Relaxed point defects in Pb8Zr5Ti3O24 (Pm)

Each is one defect in a periodic cell, named by the atoms that it adds and removes. Nearby atoms may have rearranged, and its site needn't be the most stable one. Unless it was free, the lattice is the bulk crystal's, which may come from another functional.

One interstitial Br atom (BrO48Pb16Ti6Zr10, charge -1), loosely relaxed in r2SCAN:
81
Lattice="8.1863 -8.0968 -0.0082 -8.1863 -8.0968 0.0082 -8.0481 0 -8.4191" pbc="T T T"
O -14.026 -8.505 -8.409
Pb -3.961 -10.118 -8.282
Pb -4.184 -6.036 -8.302
Pb -8.053 -14.019 -8.181
Pb -7.746 -10.153 -8.178
Pb -7.868 -6.059 -8.178
Pb -11.85 -5.967 -8.06
O -5.697 -10.157 -6.791
O -5.952 -5.972 -6.764
O -5.877 -14.041 -6.681
O -7.812 -8.113 -6.693
O -3.845 -12.171 -6.569
O -7.727 -11.99 -6.589
O -1.924 -10.06 -6.63
O -9.814 -10.105 -6.539
O 0.324 -8.31 -6.474
O -11.955 -7.866 -6.464
O -3.829 -7.869 -6.549
O -9.687 -6.015 -6.538
O -3.87 -4.288 -6.462
O -7.774 -3.914 -6.521
Zr -10.066 -12.099 -6.41
Zr -9.936 -8.075 -6.369
Zr -1.789 -8.061 -6.359
Zr -14.044 -8.032 -6.353
O -1.407 -6.027 -6.392
Zr -9.888 -3.937 -6.38
Ti -5.854 -12.138 -6.276
Ti -5.88 -3.94 -6.272
O -5.566 -2.105 -6.334
Zr -5.844 -8.1 -6.143
O -5.766 -12.211 -4.471
O -5.987 -9.392 -4.471
O -1.672 -12.057 -4.356
O -5.843 -4.148 -4.439
O -1.682 -4.067 -4.365
O -9.849 -8.132 -4.344
O -1.6 -8.099 -4.34
O 2.429 -7.941 -4.303
O -5.889 -7.088 -4.333
Pb -8.271 -10.231 -4.186
Pb -7.948 -5.695 -4.223
Pb -3.972 -5.714 -4.236
Pb -3.897 -10.492 -4.086
Pb -0.038 -6.015 -4.086
Pb -4.114 -14.17 -3.996
Pb 0.122 -9.885 -4.025
Pb -3.983 -1.688 -4.038
Ti -5.934 -8.448 -2.859
O 0.411 -11.951 -2.462
O 2.38 -9.9 -2.495
O -3.978 -8.309 -2.511
O -3.954 -3.911 -2.464
O -1.364 -14.12 -2.357
O -3.82 -12.254 -2.366
O -7.756 -8.468 -2.422
O 4.378 -7.945 -2.388
O -1.783 -6.045 -2.437
O -1.647 -10.092 -2.334
O 0.319 -8.023 -2.317
O 2.353 -6.009 -2.295
O 0.319 -4.013 -2.314
O -1.809 -1.989 -2.339
Ti 2.269 -11.731 -2.184
O -5.65 -10.312 -2.184
Zr -9.956 -8.009 -2.18
Zr -1.789 -12.127 -2.124
Zr -1.986 -8.074 -2.138
Ti 2.166 -7.936 -2.137
Zr -1.914 -4 -2.103
Ti -6.024 -12.154 -2.035
Br -5.917 -6.177 -1.709
O 2.31 -11.754 -0.397
O 2.34 -8.039 -0.317
O 6.626 -7.981 -0.152
O 2.328 -4.006 -0.221
O -1.703 -12.235 -0.105
Pb -4.323 -10.012 -0.149
O -1.965 -7.969 -0.147
O -1.916 -4.119 -0.125
Pb 0.233 -1.668 -0.068

One interstitial Br atom (BrO48Pb16Ti6Zr10, charge +1), loosely relaxed in r2SCAN:
81
Lattice="8.1863 -8.0968 -0.0082 -8.1863 -8.0968 0.0082 -8.0481 0 -8.4191" pbc="T T T"
Pb -3.986 -10.211 -8.409
Pb -3.978 -6.034 -8.352
Pb -7.953 -2.166 -8.369
Pb -7.817 -14.062 -8.284
Pb -8.017 -10.176 -8.296
Pb -12.164 -10.116 -8.327
Pb -7.939 -6.068 -8.328
Pb -12.036 -6.017 -8.283
O -1.788 -6.037 -7.225
O -9.948 -6.046 -6.894
O -3.764 -8.169 -6.788
O -3.8 -11.996 -6.708
O -5.837 -10.176 -6.668
O -11.952 -8.172 -6.736
Zr -1.726 -8.14 -6.667
O -7.764 -4.179 -6.726
O -3.83 -3.917 -6.675
O -5.88 -2.048 -6.684
O -5.605 -14.061 -6.617
O -7.733 -12.311 -6.617
O -7.85 -7.904 -6.624
O 0.346 -7.77 -6.62
O -5.637 -5.973 -6.593
Zr -9.984 -12.162 -6.479
O -1.293 -10.138 -6.511
Ti -5.814 -12.102 -6.361
Zr -14.023 -8.069 -6.384
Zr -9.927 -8.113 -6.377
Zr -5.85 -8.108 -6.423
Zr -9.954 -4.022 -6.401
Ti -5.915 -3.984 -6.41
O -9.629 -10.155 -6.33
O -5.894 -3.927 -4.578
O -5.758 -12.083 -4.542
O -1.849 -8.525 -4.469
O -1.641 -12.276 -4.394
O -5.729 -8.147 -4.41
O 2.454 -8.024 -4.393
O -9.947 -7.785 -4.39
Br -1.809 -6.597 -4.445
O -1.779 -4.496 -4.414
Pb -4.596 -5.895 -4.2
Pb 0.914 -5.873 -4.172
Pb 0.172 -10.104 -4.053
Pb -7.808 -10.143 -4
Pb -4.061 -9.984 -3.998
Pb -8.126 -6.052 -3.992
Pb -4.105 -2.057 -3.983
Pb -3.874 -14.294 -3.943
O -1.724 -2.082 -2.759
O -7.823 -8.181 -2.466
O 0.353 -8.038 -2.461
O 0.382 -4.033 -2.457
O 0.362 -12.117 -2.377
O -5.852 -10.128 -2.365
O -1.571 -10.122 -2.437
O 2.332 -10.089 -2.364
O 4.303 -8.093 -2.39
O 2.419 -6.02 -2.372
O -3.953 -4.009 -2.417
O -1.649 -14.179 -2.254
O -3.902 -12.099 -2.327
O -3.9 -8.167 -2.313
O -5.946 -6.059 -2.315
Zr -1.863 -12.11 -2.177
Zr -10.004 -8.18 -2.228
Zr -1.869 -4.101 -2.187
Ti -5.877 -12.079 -2.051
Zr -1.852 -8.091 -2.062
Ti 2.207 -8.107 -2.132
Ti -5.936 -8.047 -2.097
Ti -5.984 -4.005 -2.049
O -1.733 -6.06 -1.661
O 2.302 -12.097 -0.286
O 6.485 -8.48 -0.268
O -5.924 -8.072 -0.298
O 2.256 -8.058 -0.322
O 2.303 -4.008 -0.281
O -1.726 -11.83 -0.176
O -1.8 -3.685 -0.225
O -1.729 -8.447 -0.138

One interstitial Br atom (BrO48Pb16Ti6Zr10, charge +3), loosely relaxed in r2SCAN:
81
Lattice="8.1863 -8.0968 -0.0082 -8.1863 -8.0968 0.0082 -8.0481 0 -8.4191" pbc="T T T"
Pb -7.84 -13.39 -8.406
Pb -8.102 -9.95 -8.375
Pb -8.098 -6.248 -8.384
Pb -12.09 -10.261 -8.235
Pb -3.826 -10.189 -8.183
Pb -3.831 -6.014 -8.186
Pb -12.104 -5.948 -8.235
O -11.978 -8.09 -6.813
O -3.75 -8.085 -6.782
O 0.366 -8.093 -6.822
O -9.9 -10.108 -6.723
O -1.729 -10.145 -6.688
O -9.904 -6.078 -6.749
O -1.702 -6.037 -6.717
O -5.712 -14.066 -6.588
O -3.815 -12.162 -6.635
O -7.842 -8.095 -6.629
O -3.814 -4.028 -6.638
O -5.71 -2.125 -6.603
O -7.734 -12.038 -6.49
O -5.613 -10.181 -6.507
O -5.623 -6.004 -6.526
O -7.736 -4.139 -6.493
Zr -13.979 -8.103 -6.39
Zr -9.961 -8.09 -6.376
Zr -5.837 -8.094 -6.376
Zr -1.742 -8.094 -6.399
Zr -9.951 -12.128 -6.32
Ti -5.844 -12.112 -6.273
Zr -9.941 -4.063 -6.323
Ti -5.842 -4.082 -6.274
O -5.725 -12.135 -4.455
O -5.729 -4.035 -4.464
O -9.968 -8.076 -4.396
O -1.564 -8.065 -4.415
O 2.419 -8.089 -4.435
O -1.687 -12.126 -4.35
O -5.761 -8.06 -4.338
O -1.642 -4.049 -4.348
Pb -4.099 -10.309 -4.157
Pb -4.218 -14.203 -4.113
Pb -4.147 -5.941 -4.109
Pb -4.205 -2.032 -4.095
Pb -7.957 -10.239 -3.955
Pb 0.225 -10.132 -3.982
Pb 0.212 -6.1 -3.999
Pb -7.914 -5.977 -3.918
O -5.815 -10.079 -2.479
O -5.854 -6.031 -2.474
O -1.612 -14.167 -2.365
O 0.389 -12.165 -2.402
O -3.935 -12.112 -2.422
O -1.556 -10.116 -2.389
O 2.312 -10.126 -2.437
Ti -5.724 -8.158 -2.372
Zr -10.22 -8.089 -2.367
O -7.842 -8.091 -2.375
O 0.387 -8.097 -2.446
O 4.177 -8.077 -2.373
O -1.516 -6.059 -2.367
O 2.303 -6.053 -2.433
O -3.929 -4.047 -2.421
O 0.408 -3.964 -2.39
O -1.633 -2.013 -2.401
Zr -1.841 -8.091 -2.278
O -3.879 -8.047 -2.34
Zr -1.913 -12.15 -2.229
Zr -1.91 -4.036 -2.226
Ti -5.895 -12.245 -2.116
Ti 2.22 -8.134 -2.071
Ti -5.899 -4.011 -2.102
Br -7.944 -8.109 -0.419
O -5.946 -8.082 -0.378
O 2.335 -12.116 -0.309
O -1.573 -8.099 -0.255
O 2.21 -8.109 -0.269
O 6.46 -8.104 -0.296
O 2.34 -4.073 -0.322
O -1.742 -12.051 -0.192
O -1.734 -4.106 -0.195
Pb 0.237 -2.793 0

One interstitial Br atom (BrO48Pb16Ti6Zr10, charge +5), loosely relaxed in r2SCAN:
81
Lattice="8.1863 -8.0968 -0.0082 -8.1863 -8.0968 0.0082 -8.0481 0 -8.4191" pbc="T T T"
Pb -12.112 -10.323 -8.356
Pb -8.462 -14.202 -8.333
Pb -7.926 -10.264 -8.346
Pb -3.869 -10.29 -8.317
Pb -3.995 -6.11 -8.267
Pb -7.773 -6.047 -8.272
Pb -7.867 -2.003 -8.318
Pb -11.313 -6.025 -7.904
O -1.801 -10.153 -6.949
O -10.01 -10.111 -6.935
O -5.897 -14.064 -6.845
O -7.846 -8.255 -6.776
O -3.741 -12.351 -6.724
O 0.317 -8.257 -6.676
O -5.625 -2.056 -6.664
O -7.791 -11.969 -6.557
O -5.595 -10.253 -6.64
O -3.816 -7.986 -6.611
O -11.907 -7.748 -6.61
O -5.884 -5.994 -6.605
O -3.871 -4.102 -6.631
O -7.737 -3.879 -6.648
Zr -1.794 -8.152 -6.358
Zr -14.04 -8.106 -6.406
O -1.603 -6.067 -6.397
Zr -10.005 -12.112 -6.337
Ti -5.933 -12.134 -6.317
Zr -9.837 -8.197 -6.296
Zr -5.848 -8.148 -6.348
O -9.654 -6.053 -6.347
Zr -9.771 -3.955 -6.256
Ti -5.832 -4.042 -6.289
O -5.758 -12.234 -4.54
O -5.817 -4.024 -4.465
O -1.719 -8.393 -4.362
O 2.417 -7.984 -4.448
O -1.725 -3.724 -4.373
O -1.785 -11.755 -4.336
O -9.904 -8.435 -4.336
O -5.879 -8.091 -4.337
Pb -4.056 -14.234 -4.059
Pb -4.021 -10.306 -4.129
Pb -3.952 -6.143 -4.073
Pb -4.001 -1.881 -4.122
Pb -8.037 -10.268 -3.991
Pb 0.159 -9.935 -4
Pb 0.271 -6.092 -4.02
Pb -7.913 -6.127 -3.922
O -1.85 -6.075 -2.747
O -1.713 -14.167 -2.555
O 0.384 -12.201 -2.496
O -3.929 -8.184 -2.489
O -3.923 -3.909 -2.493
Ti -5.944 -3.791 -2.457
O -3.915 -12.014 -2.395
O -5.948 -10.187 -2.377
O 2.248 -10.051 -2.422
Ti -5.94 -8.353 -2.356
O 4.281 -8.184 -2.444
O -7.807 -8.005 -2.38
O 0.364 -7.931 -2.403
O 2.459 -6.066 -2.364
O -5.747 -6.028 -2.378
O 0.365 -4.215 -2.441
Zr -1.901 -4.062 -2.252
Zr -1.854 -12.123 -2.212
Zr -10.042 -8.134 -2.173
Zr -1.916 -8.09 -2.22
Ti -5.938 -12.236 -2.083
O -1.474 -10.081 -2.069
Ti 2.258 -8.021 -2.097
O -1.478 -2.061 -2.089
O 2.332 -12.159 -0.479
Br -5.798 -5.99 -0.495
O -5.816 -8.028 -0.38
O 2.328 -8.037 -0.294
O 2.305 -4.072 -0.31
O -1.802 -12.312 -0.171
O 6.306 -7.863 -0.182
O -1.951 -7.607 -0.194
O -1.888 -4.458 -0.198

One interstitial Br atom (BrO48Pb16Ti6Zr10, charge +7), loosely relaxed in r2SCAN:
81
Lattice="8.1863 -8.0968 -0.0082 -8.1863 -8.0968 0.0082 -8.0481 0 -8.4191" pbc="T T T"
Pb -12.204 -10.254 -8.385
Pb -7.87 -10.311 -8.387
Pb -3.933 -10.243 -8.358
Pb -7.757 -6.054 -8.282
Pb -4.008 -6.057 -8.296
Pb -8.425 -14.14 -7.868
Pb -11.362 -6.026 -7.85
O -9.905 -10.139 -6.978
O -1.673 -10.11 -7
O -5.818 -14.095 -6.827
O -7.843 -8.182 -6.778
O -3.81 -8.165 -6.759
O -7.803 -12.321 -6.678
O -3.797 -12.321 -6.727
O -5.749 -10.3 -6.691
O -11.927 -7.816 -6.657
O -7.737 -3.974 -6.661
O -3.889 -4.005 -6.685
O -5.735 -2.036 -6.678
O 0.313 -7.869 -6.646
O -5.798 -6.007 -6.626
Zr -5.845 -8.146 -6.381
Ti -5.847 -12.176 -6.304
Zr -10.105 -12.054 -6.29
Zr -9.819 -8.21 -6.317
Zr -1.858 -8.182 -6.31
Zr -14.01 -8.107 -6.334
O -1.82 -6.057 -6.319
O -9.746 -6.049 -6.284
Ti -5.855 -4.028 -6.302
Zr -9.743 -3.938 -6.294
O -5.767 -12.225 -4.53
O -5.806 -4.026 -4.481
O -1.785 -11.721 -4.366
O -9.919 -8.489 -4.352
O -5.819 -8.121 -4.368
O 2.43 -8.029 -4.385
O -1.75 -3.7 -4.353
O -1.783 -8.416 -4.348
Pb -3.984 -10.313 -4.094
Pb -3.987 -1.845 -4.07
Pb -4.004 -14.198 -4.013
Pb -8.031 -10.233 -3.969
Pb 0.157 -9.966 -3.955
Pb -7.877 -6.101 -4.029
Pb -3.929 -6.111 -4.037
Pb 0.285 -6.084 -3.975
O -1.726 -14.163 -2.736
O -1.846 -6.071 -2.739
O 0.383 -12.189 -2.569
O -3.932 -8.179 -2.45
O -7.8 -8.058 -2.492
O -3.929 -3.948 -2.492
Ti -5.931 -3.797 -2.466
O -3.878 -12.039 -2.375
O -5.925 -10.193 -2.357
O 2.259 -10.062 -2.386
Ti -5.921 -8.353 -2.415
O 4.323 -8.184 -2.371
O 0.354 -7.938 -2.382
O -5.835 -6.066 -2.368
O 0.358 -4.199 -2.393
O 2.455 -6.064 -2.345
Zr -1.802 -12.159 -2.245
Zr -9.987 -8.073 -2.217
Zr -1.907 -8.088 -2.185
Zr -1.895 -4.061 -2.22
Ti -5.94 -12.23 -2.082
Ti 2.254 -8.015 -2.101
O -1.476 -10.1 -2.035
O -1.476 -2.041 -2.013
O 2.274 -12.197 -0.515
Br -5.9 -6.037 -0.513
O -5.915 -8.023 -0.403
O 2.301 -8.051 -0.3
O 2.32 -4.066 -0.31
O -1.616 -12.503 -0.193
O 6.606 -7.683 -0.209
O -1.977 -7.57 -0.174
O -1.946 -4.476 -0.172
Pb 0.165 -1.906 -0.03

One interstitial Br atom (BrO48Pb16Ti6Zr10, atomic moments summing to 0.9 μB), loosely relaxed in r2SCAN:
81
Lattice="8.1863 -8.0968 -0.0082 -8.1863 -8.0968 0.0082 -8.0481 0 -8.4191" pbc="T T T"
Pb -3.945 -10.117 -8.278
Pb -4.165 -6.04 -8.308
Pb -8.033 -14.03 -8.165
Pb -7.745 -10.148 -8.192
Pb -7.868 -6.059 -8.174
Pb -11.852 -5.981 -8.06
O -5.673 -10.143 -6.759
O -5.866 -14.043 -6.684
O -7.803 -8.089 -6.736
O -5.936 -5.987 -6.744
O -3.842 -12.174 -6.571
O -7.718 -11.997 -6.611
O -1.901 -10.059 -6.63
O -3.821 -7.872 -6.596
O -9.763 -10.106 -6.549
O 0.326 -8.282 -6.501
O -11.943 -7.887 -6.455
O -9.688 -6.019 -6.501
O -3.863 -4.276 -6.473
O -7.773 -3.933 -6.514
Zr -10.053 -12.093 -6.436
Zr -9.918 -8.078 -6.378
Zr -1.795 -8.057 -6.357
Zr -14.037 -8.039 -6.366
O -1.401 -6.018 -6.371
Zr -9.896 -3.938 -6.378
Ti -5.852 -12.135 -6.287
Ti -5.883 -3.943 -6.276
O -5.586 -2.106 -6.347
Zr -5.841 -8.09 -6.187
O -5.765 -12.183 -4.48
O -1.666 -12.057 -4.354
O -6.218 -9.294 -4.45
O -5.832 -4.164 -4.443
O -1.682 -4.015 -4.366
O -9.77 -8.21 -4.342
O -1.618 -8.102 -4.336
O 2.418 -7.93 -4.323
O -5.688 -7.217 -4.29
Pb -3.919 -5.662 -4.253
Pb -7.969 -5.683 -4.207
Pb -3.941 -10.486 -4.083
Pb -8.338 -10.223 -4.131
Pb -0.023 -6.036 -4.084
Pb -3.99 -1.69 -4.056
Pb -4.121 -14.165 -4.013
Pb 0.111 -9.884 -4.037
Ti -5.95 -8.468 -2.724
O 0.41 -11.965 -2.479
O 2.366 -9.896 -2.514
O -1.818 -6.042 -2.467
O -3.953 -3.9 -2.471
O -1.401 -14.12 -2.409
O -3.828 -12.212 -2.39
O -3.98 -8.358 -2.408
O 4.373 -7.954 -2.415
O -1.638 -10.091 -2.341
O -7.775 -8.446 -2.341
O 0.319 -8.003 -2.324
O 2.36 -6.004 -2.311
O 0.308 -4.028 -2.31
O -1.792 -1.993 -2.314
Ti 2.267 -11.72 -2.192
O -5.686 -10.316 -2.208
Zr -9.969 -8.003 -2.155
Zr -1.794 -12.12 -2.132
Zr -1.988 -8.077 -2.132
Ti 2.166 -7.939 -2.145
Zr -1.918 -4.01 -2.085
Ti 2.151 -4.079 -2.042
Br -5.913 -6.162 -1.73
O 2.312 -11.741 -0.404
O 2.346 -8.039 -0.325
O 2.319 -4.013 -0.227
O -1.708 -12.247 -0.114
Pb -4.3 -10.018 -0.149
O -1.946 -7.954 -0.138
O 6.588 -7.963 -0.146
O -1.924 -4.144 -0.115
O -5.962 -8.509 -0.032
Pb 0.221 -1.679 -0.042

One interstitial Br atom (BrO48Pb16Ti6Zr10, charge +2, atomic moments summing to 0.9 μB), loosely relaxed in r2SCAN:
81
Lattice="8.1863 -8.0968 -0.0082 -8.1863 -8.0968 0.0082 -8.0481 0 -8.4191" pbc="T T T"
Pb -8.086 -6.215 -8.364
Pb -8.076 -10 -8.332
Pb -12.062 -10.304 -8.244
Pb -3.798 -10.137 -8.177
Pb -3.806 -6.075 -8.19
Pb -12.084 -5.92 -8.243
O -12.003 -8.089 -6.943
O -9.917 -6.064 -6.766
O -9.904 -10.122 -6.692
O -3.806 -8.07 -6.748
O -1.733 -6.069 -6.749
O -5.721 -2.128 -6.679
O -5.723 -14.066 -6.638
O -3.798 -12.157 -6.637
O -1.793 -10.103 -6.648
O -3.795 -4.029 -6.645
O -7.708 -12.053 -6.541
O -5.632 -10.176 -6.489
Zr -14.06 -8.11 -6.462
O -7.878 -8.094 -6.521
O -5.647 -6.003 -6.505
O -7.708 -4.122 -6.537
Zr -10.006 -8.089 -6.421
Zr -9.893 -4.024 -6.351
Zr -9.91 -12.168 -6.34
Ti -5.801 -12.102 -6.26
Zr -5.864 -8.09 -6.349
Zr -1.78 -8.083 -6.268
Ti -5.798 -4.098 -6.249
O 0.309 -8.078 -6.115
O -5.732 -12.117 -4.451
O 2.645 -8.111 -4.508
O -5.737 -4.002 -4.459
O -1.65 -12.126 -4.373
O -10.301 -8.031 -4.444
O -1.606 -4.11 -4.365
O -5.621 -8.061 -4.335
O -1.949 -7.982 -4.314
Pb -4.106 -14.307 -4.187
Pb -4.091 -10.213 -4.125
Pb -4.115 -6.086 -4.054
Pb -4.112 -1.967 -4.13
Pb -7.878 -10.284 -3.997
Pb 0.284 -10.118 -3.981
Pb 0.234 -6.16 -4.016
Pb -7.839 -5.934 -3.952
O -7.8 -8.092 -2.764
O 0.404 -8.112 -2.554
O -5.825 -10.062 -2.451
O 2.351 -10.09 -2.471
O 2.323 -6.103 -2.479
O -5.887 -5.986 -2.469
O -1.594 -2.003 -2.472
O -1.549 -14.173 -2.382
O -3.899 -12.108 -2.414
O 0.413 -12.112 -2.423
O -1.588 -10.096 -2.394
Zr -10.141 -8.085 -2.429
O -3.883 -4.045 -2.381
O 0.449 -3.975 -2.419
Ti -5.854 -8.176 -2.252
O 4.227 -8.066 -2.333
O -1.485 -6.071 -2.284
Ti -5.835 -12.328 -2.185
Zr -1.873 -12.138 -2.249
Zr -1.91 -8.091 -2.211
O -3.946 -7.994 -2.172
Zr -1.862 -4.043 -2.233
Ti 2.255 -8.141 -2.078
Ti -5.837 -3.988 -2.149
O -6.216 -8.089 -0.367
O 2.4 -4.143 -0.384
O 2.37 -12.072 -0.348
Br -8.363 -8.109 -0.296
O 2.175 -8.106 -0.281
O 6.122 -8.128 -0.255
O -1.678 -12.051 -0.21
O -1.53 -8.118 -0.21
O -1.671 -4.051 -0.204
Pb 0.341 -13.411 -0.07
Pb 0.418 -2.803 -0.087

One interstitial Br atom (BrO48Pb16Ti6Zr10, charge +4, atomic moments summing to 0.9 μB), loosely relaxed in r2SCAN:
81
Lattice="8.1863 -8.0968 -0.0082 -8.1863 -8.0968 0.0082 -8.0481 0 -8.4191" pbc="T T T"
Pb -8.015 -14.168 -8.359
Pb -8.046 -10.239 -8.378
Pb -12.277 -5.974 -8.357
Pb -8.021 -1.938 -8.376
Pb -12.147 -10.166 -8.29
Pb -3.942 -10.189 -8.328
Pb -3.903 -5.978 -8.305
Pb -7.976 -5.934 -8.326
O -9.986 -10.125 -6.851
O -1.788 -10.139 -6.871
O -3.734 -7.999 -6.775
O -5.881 -14.105 -6.741
O -3.849 -12.279 -6.698
O -11.998 -7.975 -6.735
O -5.802 -6.022 -6.709
O -3.806 -4.17 -6.697
O -5.571 -10.209 -6.588
O 0.343 -8.317 -6.588
Zr -10.019 -8.068 -6.575
Zr -5.747 -8.102 -6.587
O -1.492 -6.082 -6.601
O -5.586 -2.098 -6.581
O -7.758 -11.963 -6.532
Zr -10.039 -4.031 -6.451
O -7.728 -3.98 -6.543
Zr -9.968 -12.152 -6.41
Ti -5.871 -12.163 -6.386
O -7.832 -8.283 -6.423
Zr -1.729 -8.115 -6.378
O -9.591 -6.059 -6.444
Ti -5.837 -4.008 -6.415
Zr -14.057 -8.084 -6.336
O -5.781 -12.218 -4.548
O -5.747 -4.136 -4.547
O -1.626 -12.001 -4.409
O -1.631 -8.259 -4.368
O -9.773 -8.248 -4.413
Br -7.844 -8.15 -4.366
O -5.836 -8.087 -4.408
O 2.424 -8.091 -4.355
Pb -7.927 -5.302 -4.401
O -1.669 -3.999 -4.388
Pb -7.838 -10.917 -4.098
Pb -4.102 -5.913 -4.065
Pb -4.048 -14.167 -3.976
Pb -4.198 -10.225 -4.039
Pb 0.173 -9.941 -4.015
Pb 0.152 -6.24 -4.022
Pb -4.172 -2.01 -4.042
O -1.814 -6.108 -2.571
O -1.833 -14.201 -2.538
O -5.962 -10.287 -2.46
O -7.804 -8.039 -2.486
O 0.386 -12.235 -2.389
O -3.917 -12.117 -2.382
O 2.285 -10.166 -2.419
O 4.281 -8.248 -2.377
O 0.381 -8.012 -2.434
O 0.384 -4.324 -2.388
O -3.938 -4.027 -2.41
O -3.943 -8.313 -2.316
O -5.698 -6.124 -2.279
O 2.487 -6.127 -2.288
O -1.49 -2.08 -2.275
Zr -1.858 -12.18 -2.2
O -1.503 -10.133 -2.227
Zr -10.093 -8.135 -2.157
Zr -1.907 -8.117 -2.187
Zr -1.91 -4.075 -2.166
Ti -5.812 -8.006 -2.077
Ti 2.257 -8.049 -2.125
Ti -5.949 -3.963 -2.064
Ti -5.891 -12.176 -2.007
O 2.294 -12.081 -0.283
O -5.966 -8.179 -0.304
O 2.254 -8.196 -0.287
O -1.63 -12.264 -0.198
O 6.634 -8.025 -0.232
O -1.618 -7.925 -0.193
O -1.714 -4.247 -0.175
O 2.322 -4.03 -0.235

One interstitial Br atom (BrO48Pb16Ti6Zr10, charge +6, atomic moments summing to 0.9 μB), loosely relaxed in r2SCAN:
81
Lattice="8.1863 -8.0968 -0.0082 -8.1863 -8.0968 0.0082 -8.0481 0 -8.4191" pbc="T T T"
Pb -3.887 -10.362 -8.35
Pb -12.144 -10.326 -8.368
Pb -7.91 -10.298 -8.361
Pb -7.771 -6.065 -8.264
Pb -3.999 -6.128 -8.295
Pb -7.827 -2.035 -8.342
Pb -8.475 -14.258 -8.21
Pb -11.325 -6.025 -7.893
O -9.998 -10.121 -6.971
O -1.775 -10.141 -6.959
O -5.926 -14.053 -6.844
O -7.845 -8.236 -6.787
O 0.314 -8.123 -6.793
O -3.763 -12.347 -6.739
O -3.865 -4.078 -6.666
O -5.674 -2.043 -6.69
O -5.599 -10.256 -6.634
O -3.81 -7.936 -6.569
O -11.922 -7.74 -6.599
O -5.887 -5.991 -6.616
O -7.737 -3.89 -6.646
O -7.793 -11.982 -6.53
Zr -5.845 -8.167 -6.358
Zr -14.029 -8.104 -6.391
O -1.582 -6.059 -6.357
Zr -10.014 -12.098 -6.324
Ti -5.937 -12.133 -6.284
Zr -9.832 -8.209 -6.308
Zr -1.818 -8.175 -6.346
O -9.666 -6.055 -6.339
Ti -5.826 -4.064 -6.303
Zr -9.762 -3.955 -6.268
O -5.752 -12.228 -4.506
O -5.792 -4.02 -4.475
O -1.693 -8.37 -4.361
O 2.373 -7.973 -4.439
O -1.755 -3.696 -4.369
O -1.797 -11.752 -4.345
O -9.883 -8.448 -4.344
O -5.892 -8.078 -4.341
Pb -4.017 -10.328 -4.103
Pb -3.94 -6.198 -4.08
Pb -3.992 -1.909 -4.115
Pb -4.047 -14.252 -4.044
Pb -8.029 -10.279 -3.984
Pb 0.162 -9.959 -3.973
Pb -7.901 -6.141 -3.963
Pb 0.275 -6.116 -4.012
O -1.859 -6.072 -2.747
O -1.725 -14.172 -2.622
O 0.385 -12.2 -2.536
O -3.924 -8.18 -2.519
O 4.285 -8.193 -2.452
O -3.922 -3.857 -2.47
Ti -5.942 -3.796 -2.481
O -3.901 -12.012 -2.354
O -5.942 -10.174 -2.356
O 2.237 -10.049 -2.427
Ti -5.936 -8.344 -2.368
O -7.803 -7.978 -2.356
O 0.362 -7.932 -2.364
O -5.755 -6.01 -2.361
O 0.363 -4.207 -2.434
O 2.462 -6.07 -2.337
Zr -1.836 -12.15 -2.239
Zr -10.035 -8.128 -2.201
Zr -1.904 -8.091 -2.206
Zr -1.894 -4.062 -2.247
Ti -5.945 -12.246 -2.083
O -1.479 -10.095 -2.063
Ti 2.256 -8.031 -2.091
O -1.466 -2.051 -2.065
O 2.287 -12.149 -0.491
Br -5.825 -5.981 -0.484
O -5.806 -7.985 -0.394
O 2.352 -8.049 -0.285
O 2.281 -4.058 -0.308
O -1.667 -12.386 -0.174
O 6.282 -7.768 -0.193
O -1.973 -7.604 -0.188
O -1.904 -4.452 -0.195

One interstitial Br atom (BrO48Pb16Ti6Zr10, charge +7), loosely relaxed in HSE06:
81
Lattice="8.1863 -8.0968 -0.0082 -8.1863 -8.0968 0.0082 -8.0481 0 -8.4191" pbc="T T T"
Pb -12.215 -10.254 -8.353
Pb -7.887 -10.326 -8.367
Pb -3.944 -10.261 -8.327
Pb -7.778 -6.057 -8.254
Pb -4.016 -6.055 -8.261
Pb -8.435 -14.135 -7.848
Pb -11.347 -6.025 -7.816
O -1.662 -10.108 -6.976
O -9.896 -10.142 -6.948
O -5.792 -14.092 -6.829
O -7.846 -8.184 -6.773
O -7.802 -12.362 -6.699
O -3.781 -12.348 -6.744
O -5.746 -10.313 -6.701
O -3.807 -8.172 -6.745
O -11.919 -7.795 -6.671
O 0.314 -7.828 -6.674
O -7.735 -3.963 -6.664
O -3.89 -3.995 -6.682
O -5.736 -2.016 -6.683
O -5.806 -6.005 -6.625
Zr -5.846 -8.156 -6.37
Zr -14.009 -8.074 -6.35
Ti -5.844 -12.198 -6.314
Zr -10.105 -12.06 -6.283
Zr -9.823 -8.202 -6.315
Zr -1.854 -8.175 -6.31
O -1.83 -6.055 -6.346
O -9.735 -6.048 -6.308
Ti -5.858 -4.021 -6.281
Zr -9.742 -3.942 -6.293
O -5.763 -12.23 -4.569
O -5.817 -4.015 -4.493
O -1.763 -11.743 -4.373
O -9.906 -8.463 -4.358
O -1.759 -8.389 -4.356
O -5.824 -8.133 -4.374
O 2.439 -8.028 -4.414
O -1.734 -3.725 -4.357
Pb -3.993 -10.331 -4.077
Pb -4.005 -1.81 -4.052
Pb -4.011 -14.206 -3.991
Pb -8.046 -10.24 -3.952
Pb -7.884 -6.107 -4.008
Pb -3.932 -6.114 -4.025
Pb 0.147 -9.956 -3.938
Pb 0.274 -6.085 -3.947
O -1.702 -14.164 -2.717
O -1.853 -6.072 -2.724
O 0.394 -12.171 -2.576
O -3.931 -8.183 -2.476
O -7.792 -8.078 -2.501
O -3.934 -3.955 -2.513
Ti -5.937 -3.781 -2.454
O -3.868 -12.055 -2.389
O -5.915 -10.192 -2.376
O 2.27 -10.064 -2.396
Ti -5.928 -8.37 -2.42
O 4.335 -8.165 -2.375
O 0.36 -7.943 -2.373
O 0.362 -4.193 -2.388
Zr -1.797 -12.162 -2.251
O -5.84 -6.074 -2.341
O 2.443 -6.065 -2.347
Zr -9.978 -8.07 -2.215
Zr -1.927 -8.085 -2.187
Zr -1.918 -4.063 -2.222
Ti -5.943 -12.233 -2.072
O -1.492 -10.096 -2.054
Ti 2.248 -8.007 -2.083
O -1.49 -2.042 -2.027
O 2.286 -12.227 -0.547
Br -5.9 -6.043 -0.539
O -5.902 -7.99 -0.44
O 2.304 -8.05 -0.307
O 2.322 -4.057 -0.329
O -1.58 -12.525 -0.204
O 6.637 -7.646 -0.216
O -2.024 -7.549 -0.182
O -1.979 -4.493 -0.18
Pb 0.164 -1.921 -0.008
